Relaxed structures: I41/a BaWO4(101) on P2/c InNbO4(010)

2 cells of BaWO4(101) on 3 of InNbO4(010), with [1-1-1] along [10-1]; the film is strained by +1.1% and −4.0% in the plane and +1.6% along its normal. The learned potential PET-MAD placed the film on the substrate, for up to three pairs of terminations. DFT then relaxed up to 6 Å on each side of the interface, with the rest of the substrate held and the rest of the film rigid, and the same atoms of each slab alone.

The interface (16 Ba, 24 In, 24 Nb, 160 O and 16 W atoms), relaxed in r2SCAN+rVV10:
240
Lattice="4.9411 5.1455 0 -9.6064 5.1455 0 0 0 57.6" pbc="T T F"
O -3.55 2.284 7.147
O 1.299 2.283 7.147
O -6.017 5.447 7.144
O -1.168 5.447 7.144
O 3.681 5.447 7.144
O -3.458 7.429 7.147
In -4.785 3.867 7.73
In 0.065 3.867 7.73
In -4.693 9.013 7.73
Nb -2.406 1.291 8.238
Nb -7.163 6.437 8.238
Nb -2.314 6.437 8.238
O -1.316 2.829 8.802
O -8.247 4.897 8.802
O -3.398 4.896 8.802
O 1.451 4.896 8.802
O -6.073 7.975 8.802
O -1.224 7.975 8.802
O -3.44 2.29 9.942
O 1.409 2.29 9.942
O -6.12 5.431 9.942
O -1.271 5.431 9.942
O 3.578 5.431 9.942
O -3.348 7.436 9.942
Nb -7.204 3.861 10.431
Nb -2.355 3.861 10.431
Nb 2.494 3.861 10.431
In 0.023 1.287 11.181
In -4.734 6.433 11.181
In 0.115 6.433 11.181
O -1.111 3.071 11.587
O -8.452 4.646 11.587
O -3.603 4.646 11.587
O 1.246 4.646 11.587
O -5.868 8.217 11.587
O -1.019 8.217 11.587
O -3.645 2.065 12.926
O 1.204 2.065 12.926
O -5.915 5.653 12.926
O -1.066 5.653 12.926
O 3.783 5.653 12.926
O -3.553 7.211 12.926
In -4.78 3.859 13.298
In 0.069 3.859 13.298
In -4.688 9.005 13.298
Nb -2.402 1.286 14.104
Nb -7.159 6.432 14.104
Nb -2.31 6.432 14.104
O -1.327 2.887 14.55
O -8.233 4.831 14.55
O -3.384 4.831 14.55
O 1.465 4.831 14.55
O -6.085 8.032 14.55
O -1.235 8.032 14.55
O -3.43 2.259 15.724
O 1.419 2.259 15.724
O -6.131 5.46 15.724
O -1.281 5.46 15.724
O 3.568 5.46 15.724
O -3.338 7.404 15.724
Nb -7.205 3.859 16.17
Nb -2.356 3.859 16.17
Nb 2.494 3.859 16.17
In 0.023 1.286 16.977
In -4.734 6.432 16.977
In 0.115 6.432 16.977
O -1.112 3.08 17.348
O -8.448 4.638 17.348
O -3.599 4.638 17.348
O 1.25 4.638 17.348
O -5.87 8.226 17.348
O -1.02 8.226 17.348
O -3.645 2.065 18.709
O 1.204 2.065 18.709
O -5.915 5.653 18.709
O -1.066 5.653 18.709
O 3.783 5.653 18.709
O -3.553 7.211 18.709
In -4.78 3.859 19.081
In 0.069 3.859 19.081
In -4.688 9.005 19.081
Nb -2.402 1.286 19.888
Nb -7.159 6.432 19.888
Nb -2.31 6.432 19.888
O -1.327 2.887 20.333
O -8.233 4.831 20.333
O -3.384 4.831 20.333
O 1.465 4.831 20.333
O -6.085 8.032 20.333
O -1.235 8.032 20.333
O -3.43 2.259 21.508
O 1.419 2.259 21.508
O -6.131 5.46 21.508
O -1.281 5.46 21.508
O 3.568 5.46 21.508
O -3.338 7.404 21.508
Nb -7.205 3.859 21.953
Nb -2.356 3.859 21.953
Nb 2.494 3.859 21.953
In 0.023 1.286 22.76
In -4.734 6.432 22.76
In 0.115 6.432 22.76
O -1.112 3.08 23.132
O -8.448 4.638 23.132
O -3.599 4.638 23.132
O 1.25 4.638 23.132
O -5.87 8.226 23.132
O -1.02 8.226 23.132
O -3.643 2.07 24.468
O 1.2 2.054 24.516
O 3.787 5.635 24.484
O -5.919 5.659 24.513
O -1.087 5.654 24.48
O -3.569 7.222 24.474
In -4.791 3.855 24.864
In 0.074 3.872 24.854
In -4.676 9.006 24.87
Nb -2.368 1.332 25.638
Nb -7.165 6.419 25.7
Nb -2.339 6.428 25.651
O -1.36 2.909 26.055
O -8.19 4.804 26.123
O -3.418 4.848 26.111
O 1.409 4.895 26.134
O -1.238 8.006 26.102
O -6.117 8.061 26.087
O -3.448 2.287 27.26
O 1.371 2.263 27.312
O -1.325 5.427 27.253
O 3.593 5.472 27.291
O -3.364 7.429 27.304
O -6.078 5.463 27.374
Nb 2.471 3.884 27.684
Nb -7.162 3.848 27.787
Nb -2.41 3.874 27.799
In 0.158 6.301 28.299
In 0.014 1.263 28.574
In -4.679 6.502 28.606
O -1.16 3.01 28.788
O -8.322 4.736 28.896
O -1.039 7.957 28.874
O -6.042 8.118 28.873
O -3.57 4.726 29.013
O 1.356 4.735 28.951
O 0.094 1.492 30.8
O -4.555 6.977 30.773
O -2.694 1.957 30.94
Ba 2.259 2.99 31.151
Ba -4.896 3.339 31.18
O -1.78 6.682 31.604
W -1.334 1.485 31.939
O 0.171 4.462 31.944
O -7.141 4.636 31.934
W -3.429 6.712 32.181
O 3.359 4.936 32.422
O -3.809 5.071 32.728
O -6.372 6.889 33.337
O 0.839 6.865 33.327
O -1.154 2.43 33.441
W 0.198 5.217 33.533
W -7.05 5.253 33.579
O -3.539 7.795 33.603
O -8.663 5.479 34.317
O -1.386 5.37 34.36
O -5.982 4.213 34.577
O 1.281 4.234 34.577
Ba -5.689 8.928 34.847
Ba -3.314 3.676 34.882
Ba 0.333 2.219 36.127
Ba -2 7.365 36.127
O -6.625 6.792 36.333
O 0.649 6.792 36.333
O -4.012 5.754 36.679
O 3.262 5.754 36.679
O -1.913 3.551 37.128
O -4.246 8.696 37.128
W -5.601 5.878 37.466
W 1.673 5.878 37.466
O -6.2 4.216 37.731
O 1.074 4.216 37.731
O -8.503 6.03 38.455
O -1.229 6.03 38.455
W -1.821 4.364 38.718
W -4.153 9.51 38.718
O -5.509 6.692 39.056
O 1.764 6.692 39.056
O -3.41 4.487 39.506
O 3.864 4.487 39.506
O -0.796 3.455 39.854
O -3.129 8.6 39.854
Ba 1.849 2.879 40.056
Ba -0.483 8.024 40.056
Ba -1.698 1.364 41.333
Ba -4.031 6.509 41.333
O -8.656 5.936 41.538
O -1.382 5.936 41.538
O -6.043 4.899 41.885
O 1.231 4.899 41.885
O -3.944 2.695 42.333
O -6.277 7.841 42.333
W -7.632 5.023 42.671
W -0.358 5.023 42.671
O -0.957 3.36 42.936
O -3.29 8.506 42.936
O -3.26 5.175 43.66
O 4.014 5.175 43.66
W -3.852 3.509 43.924
W -6.184 8.655 43.924
O -7.54 5.837 44.262
O -0.267 5.837 44.262
O -5.441 3.631 44.711
O 1.833 3.631 44.711
O -2.827 2.599 45.059
O -5.16 7.745 45.059
Ba -0.181 2.023 45.261
Ba -2.514 7.169 45.261
Ba -6.102 5.644 46.541
Ba 1.172 5.643 46.541
O -3.46 5.108 46.767
O 3.814 5.108 46.767
O -0.796 4.003 47.122
O -3.129 9.148 47.122
O 1.297 1.771 47.633
O -1.036 6.917 47.633
W -2.408 4.172 47.868
W -4.741 9.317 47.868
O -2.997 2.499 48.12
O -5.33 7.644 48.12
O -5.442 4.34 48.916
O 1.832 4.34 48.916
W 1.323 2.641 49.206
W -1.01 7.786 49.206
O -2.427 4.938 49.458
O -4.76 10.083 49.458
O -0.277 2.716 49.961
O -2.61 7.861 49.961
Ba -4.615 6.353 50.283
Ba 2.659 6.353 50.283
O -7.149 7.077 50.366
O 0.125 7.077 50.366

The strained slab of I41/a BaWO4(101) alone (16 Ba, 64 O and 16 W atoms), relaxed in r2SCAN+rVV10:
96
Lattice="4.9411 5.1455 0 -9.6064 5.1455 0 0 0 33.6" pbc="T T F"
O -2.332 2.299 7.162
O -4.665 7.448 7.16
Ba -4.859 3.047 7.275
Ba 2.411 3.047 7.278
O 0.404 1.542 7.582
O -1.929 6.693 7.575
O -7.046 4.477 8.066
O 0.225 4.475 8.065
W -1.196 1.608 8.335
W -3.528 6.755 8.332
O -4.021 5.055 8.635
O 3.25 5.054 8.641
O -6.459 6.903 9.424
O 0.817 6.901 9.423
W -7.059 5.231 9.662
W 0.214 5.23 9.662
O -1.166 2.496 9.895
O -3.498 7.642 9.892
O -8.678 5.406 10.396
O -1.404 5.407 10.396
O -6.008 4.288 10.759
O 1.265 4.286 10.759
Ba -3.366 3.762 10.998
Ba -5.698 8.907 10.998
Ba 0.319 2.233 12.26
Ba -2.014 7.378 12.26
O -6.639 6.806 12.465
O 0.635 6.806 12.465
O -4.026 5.768 12.811
O 3.248 5.768 12.811
O -1.927 3.564 13.26
O -4.26 8.71 13.26
W -5.615 5.892 13.598
W 1.659 5.892 13.598
O -6.214 4.23 13.863
O 1.059 4.23 13.863
O -8.517 6.044 14.587
O -1.243 6.044 14.587
W -1.835 4.378 14.851
W -4.167 9.524 14.851
O -5.524 6.706 15.188
O 1.75 6.706 15.188
O -3.424 4.5 15.638
O 3.85 4.5 15.638
O -0.81 3.469 15.986
O -3.143 8.614 15.986
Ba 1.835 2.893 16.188
Ba -0.497 8.038 16.188
Ba -1.712 1.377 17.465
Ba -4.045 6.523 17.465
O -8.67 5.95 17.671
O -1.396 5.95 17.671
O -6.057 4.913 18.017
O 1.217 4.913 18.017
O -3.958 2.709 18.465
O -6.291 7.854 18.465
W -7.646 5.037 18.803
W -0.372 5.037 18.803
O -0.971 3.374 19.069
O -3.304 8.52 19.069
O -3.274 5.189 19.793
O 4 5.189 19.793
W -3.866 3.523 20.056
W -6.198 8.668 20.056
O -7.555 5.851 20.394
O -0.281 5.851 20.394
O -5.455 3.645 20.844
O 1.819 3.645 20.844
O -2.841 2.613 21.191
O -5.174 7.758 21.191
Ba -0.196 2.037 21.394
Ba -2.528 7.183 21.394
Ba -6.116 5.657 22.673
Ba 1.158 5.657 22.673
O -3.474 5.122 22.899
O 3.8 5.122 22.899
O -0.81 4.016 23.254
O -3.143 9.162 23.254
O 1.283 1.785 23.765
O -1.05 6.93 23.765
W -2.422 4.186 24
W -4.755 9.331 24
O -3.011 2.512 24.253
O -5.344 7.658 24.253
O -5.456 4.354 25.049
O 1.817 4.354 25.049
W 1.308 2.655 25.338
W -1.024 7.8 25.338
O -2.441 4.951 25.59
O -4.774 10.097 25.59
O -0.291 2.729 26.094
O -2.624 7.875 26.094
Ba -4.629 6.367 26.415
Ba 2.644 6.367 26.415
O -7.163 7.091 26.498
O 0.111 7.091 26.498
